Relaxed structures from a DFT study of RuCp2 adsorbed on bare Ge(100), with buckled dimers (p(2×2))

They can include metastable forms and reference structures, such as a clean host or a free molecule. Learned potentials proposed many of the starting structures, and made any amorphous part.

A slab (C10Ge56H26Ru), relaxed in r2SCAN+rVV10 with the first 32 atoms held:
93
Lattice="11.3135 0 0 0 11.3135 0 0 0 31" pbc="T T F"
H 3.683 0.842 5.007
H 9.322 0.855 5
H 4.815 1.974 5.007
H 10.459 1.992 5
H 0.855 3.665 5
H 6.498 3.683 5.007
H 1.992 4.802 5
H 7.63 4.815 5.007
H 3.665 6.511 5
H 9.34 6.498 5.007
H 4.802 7.649 5
H 10.472 7.63 5.007
H 0.842 9.34 5.007
H 6.511 9.322 5
H 1.974 10.472 5.007
H 7.649 10.459 5
Ge 2.828 0 5.938
Ge 8.485 0 5.938
Ge 0 2.828 5.938
Ge 5.657 2.828 5.938
Ge 2.828 5.657 5.938
Ge 8.485 5.657 5.938
Ge 0 8.485 5.938
Ge 5.657 8.485 5.938
Ge 1.414 1.414 7.353
Ge 7.071 1.414 7.353
Ge 4.243 4.243 7.353
Ge 9.899 4.243 7.353
Ge 1.414 7.071 7.353
Ge 7.071 7.071 7.353
Ge 4.243 9.899 7.353
Ge 9.899 9.899 7.353
Ge 11.307 0.012 8.757
Ge 8.526 2.79 8.756
Ge 2.782 2.875 8.764
Ge 0.012 5.644 8.769
Ge 5.646 5.663 8.756
Ge 2.866 8.444 8.756
Ge 8.453 8.517 8.76
Ge 5.665 11.305 8.763
Ge 4.219 1.439 10.087
Ge 7.095 4.229 10.08
Ge 9.882 7.088 10.098
Ge 1.429 9.878 10.079
Ge 9.933 1.411 10.249
Ge 4.246 7.036 10.247
Ge 1.398 4.258 10.28
Ge 7.059 9.911 10.251
Ge 5.673 2.824 11.467
Ge 8.515 5.616 11.468
Ge 0.041 8.458 11.465
Ge 2.834 11.3 11.469
Ge 8.489 0.02 11.683
Ge 11.298 2.837 11.745
Ge 2.821 5.671 11.742
Ge 5.636 8.48 11.682
Ge 7.125 7.02 12.999
Ge 9.95 9.844 12.999
Ge 1.579 1.444 13.063
Ge 7.124 1.561 13.057
Ge 4.213 4.077 13.061
Ge 9.79 4.283 13.082
Ge 1.374 7.18 13.075
Ge 4.094 9.842 13.058
Ge 4.993 0.66 13.812
Ge 6.366 4.877 13.87
Ge 0.779 10.603 13.871
Ge 9.084 7.884 14.171
Ge 10.812 6.163 14.325
Ge 3.318 2.339 14.654
Ge 8.111 3.239 14.661
Ge 2.415 8.855 14.659
H 0.324 3.479 15.49
H 2.218 5.423 15.485
C 8.984 7.985 16.14
C 0.598 4.102 16.327
C 1.604 5.133 16.324
H 7.971 5.94 16.486
H 8.232 8.727 16.456
H 11.013 9.03 16.48
Ru 10.956 6.044 16.83
C 8.769 6.616 16.767
C 10.35 8.222 16.763
C 0.065 4.01 17.635
C 1.686 5.67 17.632
H 2.347 6.462 17.947
H 10.605 3.329 17.954
C 9.331 6.64 18.074
C 10.337 7.663 18.072
C 0.733 4.981 18.442
H 9.076 5.995 18.903
H 10.979 7.932 18.898
H 0.54 5.169 19.487

A slab (C10Ge56H26Ru), relaxed in r2SCAN+rVV10 with the first 32 atoms held:
93
Lattice="11.3135 0 0 0 11.3135 0 0 0 31" pbc="T T F"
H 3.683 0.842 5.007
H 9.322 0.855 5
H 4.815 1.974 5.007
H 10.459 1.992 5
H 0.855 3.665 5
H 6.498 3.683 5.007
H 1.992 4.802 5
H 7.63 4.815 5.007
H 3.665 6.511 5
H 9.34 6.498 5.007
H 4.802 7.649 5
H 10.472 7.63 5.007
H 0.842 9.34 5.007
H 6.511 9.322 5
H 1.974 10.472 5.007
H 7.649 10.459 5
Ge 2.828 0 5.938
Ge 8.485 0 5.938
Ge 0 2.828 5.938
Ge 5.657 2.828 5.938
Ge 2.828 5.657 5.938
Ge 8.485 5.657 5.938
Ge 0 8.485 5.938
Ge 5.657 8.485 5.938
Ge 1.414 1.414 7.353
Ge 7.071 1.414 7.353
Ge 4.243 4.243 7.353
Ge 9.899 4.243 7.353
Ge 1.414 7.071 7.353
Ge 7.071 7.071 7.353
Ge 4.243 9.899 7.353
Ge 9.899 9.899 7.353
Ge 11.297 0.007 8.756
Ge 8.527 2.783 8.764
Ge 2.787 2.874 8.757
Ge 0.009 5.649 8.76
Ge 5.652 5.664 8.759
Ge 2.873 8.441 8.762
Ge 8.44 8.533 8.759
Ge 5.666 11.306 8.762
Ge 4.223 1.443 10.079
Ge 7.087 4.218 10.087
Ge 9.877 7.097 10.076
Ge 1.427 9.88 10.073
Ge 9.914 1.382 10.266
Ge 1.394 4.261 10.259
Ge 4.272 7.048 10.261
Ge 7.052 9.923 10.267
Ge 2.824 11.312 11.441
Ge 5.672 2.814 11.477
Ge 8.489 5.659 11.46
Ge 0.006 8.479 11.469
Ge 0.008 2.81 11.708
Ge 2.849 5.642 11.713
Ge 5.662 8.487 11.722
Ge 8.48 11.308 11.744
Ge 9.758 4.198 13.033
Ge 1.476 7.215 13.046
Ge 4.083 9.906 13.001
Ge 1.576 1.438 13.051
Ge 7.085 1.566 13.07
Ge 4.205 4.066 13.065
Ge 7.227 7.089 13.062
Ge 9.871 9.728 13.073
Ge 6.347 4.946 13.824
Ge 10.663 6.315 13.812
Ge 0.705 10.609 13.824
Ge 4.995 0.653 14.002
Ge 8.051 3.283 14.647
Ge 2.413 8.937 14.623
Ge 3.236 2.399 14.702
Ge 8.98 7.973 14.661
H 6.588 9.541 15.07
C 6.566 10.378 15.752
H 8.723 10.882 16.025
H 4.36 10.625 16.199
C 5.365 11.028 16.258
C 7.69 11.094 16.257
C 5.793 0.773 17.142
C 7.214 0.823 17.11
H 7.832 1.537 17.631
H 5.138 1.442 17.677
H 6.843 7.294 17.755
Ru 6.571 10.191 17.89
C 6.751 8.099 18.468
H 4.54 8.282 18.753
H 8.879 8.695 18.817
C 5.534 8.623 18.999
C 7.832 8.844 19.03
C 5.859 9.689 19.891
C 7.281 9.828 19.91
H 5.155 10.285 20.451
H 7.841 10.545 20.488
